Relaxed structures: R-3m AgScO2(0001) on P-4m2 AlInP2(100) [zincblende (110)]

10 cells of AgScO2(0001) on 4 of AlInP2(100), with [1-100] along [001]; the film is strained by +2.6% and +0.0% in the plane and −0.5% along its normal. The learned potential PET-MAD placed the film on the substrate, for up to three pairs of terminations. DFT then relaxed up to 6 Å on each side of the interface, with the rest of the substrate held and the rest of the film rigid, and the same atoms of each slab alone.

The interface (30 Ag, 20 Al, 20 In, 60 O, 40 P and 30 Sc atoms), relaxed in r2SCAN+rVV10:
200
Lattice="0 5.688 0 -15.9985 0 0 0 0 50.4" pbc="T T F"
P -14.004 3.938 7.061
P -10.004 3.938 7.061
P -6.004 3.938 7.061
P -2.005 3.938 7.061
In -12.005 5.266 7.644
In -8.005 5.266 7.644
In -4.005 5.266 7.644
In -0.006 5.266 7.644
Al -13.998 2.82 9.15
Al -9.998 2.82 9.15
Al -5.999 2.82 9.15
Al -1.999 2.82 9.15
P -11.999 1.528 9.199
P -8 1.528 9.199
P -4 1.528 9.199
P 0 1.528 9.199
P -13.997 4.105 11.192
P -9.998 4.105 11.192
P -5.998 4.105 11.192
P -1.998 4.105 11.192
In -15.996 5.67 11.24
In -11.996 5.67 11.24
In -7.997 5.67 11.24
In -3.997 5.67 11.24
P -11.999 1.55 13.207
P -7.999 1.55 13.207
P -4 1.55 13.207
P 0 1.55 13.207
Al -13.999 2.844 13.207
Al -9.999 2.844 13.207
Al -5.999 2.844 13.207
Al -2 2.844 13.207
In -11.999 0 15.207
In -7.999 0 15.207
In -4 0 15.207
In 0 0 15.207
P -13.999 4.138 15.207
P -9.999 4.138 15.207
P -5.999 4.138 15.207
P -2 4.138 15.207
P -11.999 1.55 17.207
P -7.999 1.55 17.207
P -4 1.55 17.207
P 0 1.55 17.207
Al -13.999 2.844 17.207
Al -9.999 2.844 17.207
Al -5.999 2.844 17.207
Al -2 2.844 17.207
In -11.999 0 19.207
In -7.999 0 19.207
In -4 0 19.207
In 0 0 19.207
P -13.999 4.138 19.207
P -9.999 4.138 19.207
P -5.999 4.138 19.207
P -2 4.138 19.207
P -11.993 1.585 21.139
P -0.009 1.586 21.138
P -8.011 1.581 21.173
P -3.992 1.582 21.172
Al -6.001 2.851 21.188
Al -14 2.845 21.254
Al -10.001 2.875 21.272
Al -2.001 2.875 21.271
In -15.983 5.604 23.011
In -12.02 5.602 23.012
P -6.003 4.248 23.13
In -8.115 0.032 23.151
In -3.892 0.033 23.151
P -14.003 4.057 23.364
P -10.017 4.071 23.414
P -1.989 4.073 23.413
Al -6.005 2.615 24.828
P -15.962 1.518 24.953
P -12.048 1.52 24.95
P -7.998 1.488 25.234
P -4.012 1.489 25.234
Al -14.005 2.632 25.598
Al -10.122 2.569 25.7
Al -1.888 2.57 25.702
Ag -14.005 5.505 25.742
Ag -10.589 5.315 25.827
Ag -1.437 5.314 25.819
Ag -7.534 4.813 26.1
Ag -4.483 4.813 26.098
O -14.005 3.051 27.338
O -10.609 3.034 27.375
O -1.4 3.031 27.377
O -9.283 0.149 27.741
O -2.728 0.148 27.74
O -7.573 3.169 27.723
O -4.438 3.169 27.723
O -15.573 0.11 27.764
O -12.437 0.11 27.764
O -6.005 0.187 27.767
Sc -7.597 1.196 28.575
Sc -4.413 1.196 28.575
Sc -15.62 3.945 28.584
Sc -12.39 3.945 28.584
Sc -10.811 1.035 28.739
Sc -1.2 1.036 28.737
Sc -14.005 0.989 28.751
Sc -9.15 3.994 28.758
Sc -6.005 4.036 28.828
Sc -2.861 3.994 28.759
O -15.591 2.111 29.631
O -12.418 2.111 29.631
O -9.25 2.095 29.676
O -6.005 2.103 29.69
O -2.761 2.095 29.676
O -14.005 4.775 29.659
O -10.862 4.842 29.684
O -1.149 4.842 29.684
O -7.643 5.028 29.723
O -4.368 5.028 29.724
Ag -15.604 2.07 31.747
Ag -12.405 2.07 31.747
Ag -9.205 2.07 31.747
Ag -6.005 2.07 31.747
Ag -2.805 2.07 31.747
Ag -14.004 4.914 31.747
Ag -10.805 4.914 31.747
Ag -7.605 4.914 31.747
Ag -4.405 4.914 31.747
Ag -1.206 4.914 31.747
O -15.604 2.066 33.814
O -12.404 2.066 33.814
O -9.204 2.066 33.814
O -6.005 2.066 33.814
O -2.805 2.066 33.814
O -14.004 4.91 33.814
O -10.804 4.91 33.814
O -7.604 4.91 33.814
O -4.405 4.91 33.814
O -1.205 4.91 33.814
Sc -15.604 0.175 34.828
Sc -12.404 0.175 34.828
Sc -9.204 0.175 34.828
Sc -6.005 0.175 34.828
Sc -2.805 0.175 34.828
Sc -14.004 3.019 34.828
Sc -10.804 3.019 34.828
Sc -7.604 3.019 34.828
Sc -4.405 3.019 34.828
Sc -1.205 3.019 34.828
O -14.004 1.128 35.843
O -10.804 1.128 35.843
O -7.604 1.128 35.843
O -4.405 1.128 35.843
O -1.205 1.128 35.843
O -15.604 3.972 35.843
O -12.404 3.972 35.843
O -9.204 3.972 35.843
O -6.005 3.972 35.843
O -2.805 3.972 35.843
Ag -14.004 1.122 37.909
Ag -10.805 1.122 37.909
Ag -7.605 1.122 37.909
Ag -4.405 1.122 37.909
Ag -1.206 1.122 37.909
Ag -15.604 3.966 37.909
Ag -12.405 3.966 37.909
Ag -9.205 3.966 37.909
Ag -6.005 3.966 37.909
Ag -2.805 3.966 37.909
O -14.001 1.081 39.963
O -10.801 1.081 39.963
O -7.602 1.081 39.963
O -4.402 1.081 39.963
O -1.202 1.081 39.963
O -15.601 3.981 39.972
O -12.401 3.981 39.972
O -9.201 3.981 39.972
O -6.002 3.981 39.972
O -2.802 3.981 39.972
Sc -15.602 2.088 40.906
Sc -12.402 2.088 40.906
Sc -9.202 2.088 40.906
Sc -6.003 2.088 40.906
Sc -2.803 2.088 40.906
Sc -13.998 4.88 41.035
Sc -10.799 4.88 41.035
Sc -7.599 4.88 41.035
Sc -4.399 4.88 41.035
Sc -1.2 4.88 41.035
O -15.601 0.187 42.033
O -12.401 0.187 42.033
O -9.201 0.187 42.033
O -6.002 0.187 42.033
O -2.802 0.187 42.033
O -14.002 3.001 41.951
O -10.802 3.001 41.951
O -7.602 3.001 41.951
O -4.402 3.001 41.951
O -1.203 3.001 41.951
Ag -14.004 1.249 43.388
Ag -10.805 1.249 43.388
Ag -7.605 1.249 43.388
Ag -4.405 1.249 43.388
Ag -1.205 1.249 43.388

The strained slab of R-3m AgScO2(0001) alone (30 Ag, 60 O and 30 Sc atoms), relaxed in r2SCAN+rVV10:
120
Lattice="0 5.688 0 -15.9985 0 0 0 0 30.24" pbc="T T F"
Ag -14.003 4.785 6.519
Ag -10.803 4.785 6.519
Ag -7.604 4.785 6.519
Ag -4.404 4.785 6.519
Ag -1.204 4.785 6.519
O -15.603 0.168 7.889
O -12.403 0.168 7.889
O -9.204 0.168 7.889
O -6.004 0.168 7.889
O -2.804 0.168 7.889
O -14.003 3.064 7.992
O -10.804 3.064 7.992
O -7.604 3.064 7.992
O -4.404 3.064 7.992
O -1.205 3.064 7.992
Sc -14.003 1.17 8.892
Sc -10.804 1.17 8.892
Sc -7.604 1.17 8.892
Sc -4.404 1.17 8.892
Sc -1.205 1.17 8.892
Sc -15.603 3.959 9.056
Sc -12.403 3.959 9.056
Sc -9.204 3.959 9.056
Sc -6.004 3.959 9.056
Sc -2.804 3.959 9.056
O -15.603 2.06 9.967
O -12.404 2.06 9.967
O -9.204 2.06 9.967
O -6.004 2.06 9.967
O -2.805 2.06 9.967
O -14.003 4.981 9.982
O -10.804 4.981 9.982
O -7.604 4.981 9.982
O -4.404 4.981 9.982
O -1.205 4.981 9.982
Ag -15.604 2.087 12.04
Ag -12.405 2.087 12.04
Ag -9.205 2.087 12.04
Ag -6.005 2.087 12.04
Ag -2.806 2.087 12.04
Ag -14.005 4.931 12.04
Ag -10.805 4.931 12.04
Ag -7.605 4.931 12.04
Ag -4.405 4.931 12.04
Ag -1.206 4.931 12.04
O -15.604 2.082 14.107
O -12.404 2.082 14.107
O -9.204 2.082 14.107
O -6.005 2.082 14.107
O -2.805 2.082 14.107
O -14.004 4.926 14.107
O -10.804 4.926 14.107
O -7.605 4.926 14.107
O -4.405 4.926 14.107
O -1.205 4.926 14.107
Sc -15.604 0.191 15.122
Sc -12.404 0.191 15.122
Sc -9.204 0.191 15.122
Sc -6.005 0.191 15.122
Sc -2.805 0.191 15.122
Sc -14.004 3.035 15.122
Sc -10.804 3.035 15.122
Sc -7.605 3.035 15.122
Sc -4.405 3.035 15.122
Sc -1.205 3.035 15.122
O -14.004 1.144 16.136
O -10.804 1.144 16.136
O -7.605 1.144 16.136
O -4.405 1.144 16.136
O -1.205 1.144 16.136
O -15.604 3.988 16.136
O -12.404 3.988 16.136
O -9.204 3.988 16.136
O -6.005 3.988 16.136
O -2.805 3.988 16.136
Ag -14.005 1.139 18.203
Ag -10.805 1.139 18.203
Ag -7.605 1.139 18.203
Ag -4.405 1.139 18.203
Ag -1.206 1.139 18.203
Ag -15.604 3.982 18.203
Ag -12.405 3.982 18.203
Ag -9.205 3.982 18.203
Ag -6.005 3.982 18.203
Ag -2.806 3.982 18.203
O -14.001 1.097 20.256
O -10.802 1.097 20.256
O -7.602 1.097 20.256
O -4.402 1.097 20.256
O -1.202 1.097 20.256
O -15.601 3.997 20.265
O -12.401 3.997 20.265
O -9.201 3.997 20.265
O -6.002 3.997 20.265
O -2.802 3.997 20.265
Sc -15.602 2.104 21.199
Sc -12.402 2.104 21.199
Sc -9.203 2.104 21.199
Sc -6.003 2.104 21.199
Sc -2.803 2.104 21.199
Sc -13.999 4.896 21.329
Sc -10.799 4.896 21.329
Sc -7.599 4.896 21.329
Sc -4.4 4.896 21.329
Sc -1.2 4.896 21.329
O -14.002 3.017 22.244
O -10.802 3.017 22.244
O -7.602 3.017 22.244
O -4.403 3.017 22.244
O -1.203 3.017 22.244
O -15.601 0.203 22.326
O -12.401 0.203 22.326
O -9.201 0.203 22.326
O -6.002 0.203 22.326
O -2.802 0.203 22.326
Ag -14.004 1.265 23.681
Ag -10.805 1.265 23.681
Ag -7.605 1.265 23.681
Ag -4.405 1.265 23.681
Ag -1.206 1.265 23.681

The interface (30 Ag, 20 Al, 20 In, 60 O, 40 P and 30 Sc atoms), relaxed in r2SCAN+rVV10:
200
Lattice="0 5.688 0 -15.9985 0 0 0 0 50.4" pbc="T T F"
P -12.002 1.447 6.902
P -8.002 1.447 6.902
P -4.002 1.447 6.902
P -0.003 1.447 6.902
Al -14.001 2.474 7.576
Al -10.001 2.474 7.576
Al -6.002 2.474 7.576
Al -2.002 2.474 7.576
In -15.997 0.021 9.027
In -11.997 0.021 9.027
In -7.998 0.021 9.027
In -3.998 0.021 9.027
P -13.998 4.163 9.194
P -9.999 4.163 9.194
P -5.999 4.163 9.194
P -1.999 4.163 9.194
P -11.998 1.526 11.114
P -7.998 1.526 11.114
P -3.999 1.526 11.114
P 0.001 1.526 11.114
Al -13.997 2.829 11.171
Al -9.998 2.829 11.171
Al -5.998 2.829 11.171
Al -1.998 2.829 11.171
In -11.999 0 13.143
In -7.999 0 13.143
In -4 0 13.143
In 0 0 13.143
P -13.999 4.138 13.143
P -9.999 4.138 13.143
P -5.999 4.138 13.143
P -2 4.138 13.143
P -11.999 1.55 15.143
P -7.999 1.55 15.143
P -4 1.55 15.143
P 0 1.55 15.143
Al -13.999 2.844 15.143
Al -9.999 2.844 15.143
Al -5.999 2.844 15.143
Al -2 2.844 15.143
In -11.999 0 17.143
In -7.999 0 17.143
In -4 0 17.143
In 0 0 17.143
P -13.999 4.138 17.143
P -9.999 4.138 17.143
P -5.999 4.138 17.143
P -2 4.138 17.143
P -11.999 1.55 19.143
P -7.999 1.55 19.143
P -4 1.55 19.143
P 0 1.55 19.143
Al -13.999 2.844 19.143
Al -9.999 2.844 19.143
Al -5.999 2.844 19.143
Al -2 2.844 19.143
P -14.025 4.188 21.084
P -9.973 4.188 21.084
P -6.005 4.182 21.066
P -1.995 4.182 21.066
In -11.999 0.012 21.154
In -4 0.034 21.22
In -7.985 0.068 21.237
In -0.015 0.067 21.236
Al -6.003 2.909 23.038
Al -1.998 2.909 23.038
P -11.999 1.67 23.1
Al -14.062 2.92 23.067
Al -9.937 2.92 23.067
P -7.978 1.573 23.343
P -4 1.609 23.27
P -0.023 1.573 23.343
P -5.958 4.293 24.887
P -2.044 4.292 24.888
P -13.987 4.173 25.033
P -10.013 4.173 25.033
In -12 5.657 24.976
In -4 0.092 25.47
In -7.987 5.598 25.549
In -0.014 5.599 25.547
Ag -4.001 2.871 25.966
Ag -7.323 2.593 26.078
Ag -0.678 2.594 26.081
Ag -13.608 2.12 26.286
Ag -10.39 2.12 26.285
O -7.307 0.416 27.617
O -3.998 0.41 27.61
O -0.69 0.416 27.616
O -13.579 0.5 27.798
O -10.415 0.5 27.798
O -5.568 3.229 27.907
O -2.428 3.23 27.908
O -15.251 3.251 27.878
O -11.998 3.266 27.886
O -8.744 3.251 27.877
Sc -5.603 1.357 28.757
Sc -2.394 1.357 28.757
Sc -13.59 4.246 28.759
Sc -10.404 4.246 28.759
Sc -15.178 1.377 28.89
Sc -11.997 1.405 28.925
Sc -8.817 1.377 28.891
Sc -3.998 4.142 28.888
Sc -7.189 4.171 28.862
Sc -0.808 4.171 28.863
O -3.998 2.221 29.824
O -7.164 2.268 29.834
O -0.833 2.267 29.834
O -15.213 5.181 29.831
O -11.997 5.186 29.833
O -8.781 5.181 29.831
O -5.598 5.205 29.808
O -2.399 5.205 29.809
O -13.619 2.368 29.854
O -10.376 2.369 29.854
Ag -13.597 2.317 31.899
Ag -10.397 2.317 31.899
Ag -7.197 2.317 31.899
Ag -3.998 2.317 31.899
Ag -0.798 2.317 31.899
Ag -15.197 5.161 31.899
Ag -11.997 5.161 31.899
Ag -8.797 5.161 31.899
Ag -5.598 5.161 31.899
Ag -2.398 5.161 31.899
O -13.596 2.312 33.966
O -10.396 2.312 33.966
O -7.197 2.312 33.966
O -3.997 2.312 33.966
O -0.797 2.312 33.966
O -15.196 5.156 33.966
O -11.996 5.156 33.966
O -8.797 5.156 33.966
O -5.597 5.156 33.966
O -2.397 5.156 33.966
Sc -13.596 0.421 34.98
Sc -10.396 0.421 34.98
Sc -7.197 0.421 34.98
Sc -3.997 0.421 34.98
Sc -0.797 0.421 34.98
Sc -15.196 3.265 34.98
Sc -11.996 3.265 34.98
Sc -8.797 3.265 34.98
Sc -5.597 3.265 34.98
Sc -2.397 3.265 34.98
O -15.196 1.375 35.994
O -11.996 1.375 35.994
O -8.797 1.375 35.994
O -5.597 1.375 35.994
O -2.397 1.375 35.994
O -13.596 4.218 35.994
O -10.396 4.218 35.994
O -7.197 4.218 35.994
O -3.997 4.218 35.994
O -0.797 4.218 35.994
Ag -15.197 1.369 38.061
Ag -11.997 1.369 38.061
Ag -8.797 1.369 38.061
Ag -5.598 1.369 38.061
Ag -2.398 1.369 38.061
Ag -13.597 4.213 38.061
Ag -10.397 4.213 38.061
Ag -7.197 4.213 38.061
Ag -3.998 4.213 38.061
Ag -0.798 4.213 38.061
O -15.193 1.384 40.124
O -11.993 1.384 40.124
O -8.793 1.384 40.124
O -5.594 1.384 40.124
O -2.394 1.384 40.124
O -13.594 4.172 40.115
O -10.394 4.172 40.115
O -7.194 4.172 40.115
O -3.994 4.172 40.115
O -0.795 4.172 40.115
Sc -15.194 5.179 41.058
Sc -11.995 5.179 41.058
Sc -8.795 5.179 41.058
Sc -5.595 5.179 41.058
Sc -2.395 5.179 41.058
Sc -13.591 2.283 41.187
Sc -10.391 2.283 41.187
Sc -7.191 2.283 41.187
Sc -3.992 2.283 41.187
Sc -0.792 2.283 41.187
O -13.594 0.403 42.103
O -10.394 0.403 42.103
O -7.194 0.403 42.103
O -3.995 0.403 42.103
O -0.795 0.403 42.103
O -15.193 3.278 42.185
O -11.993 3.278 42.185
O -8.793 3.278 42.185
O -5.594 3.278 42.185
O -2.394 3.278 42.185
Ag -13.597 4.34 43.54
Ag -10.397 4.34 43.54
Ag -7.197 4.34 43.54
Ag -3.998 4.34 43.54
Ag -0.798 4.34 43.54
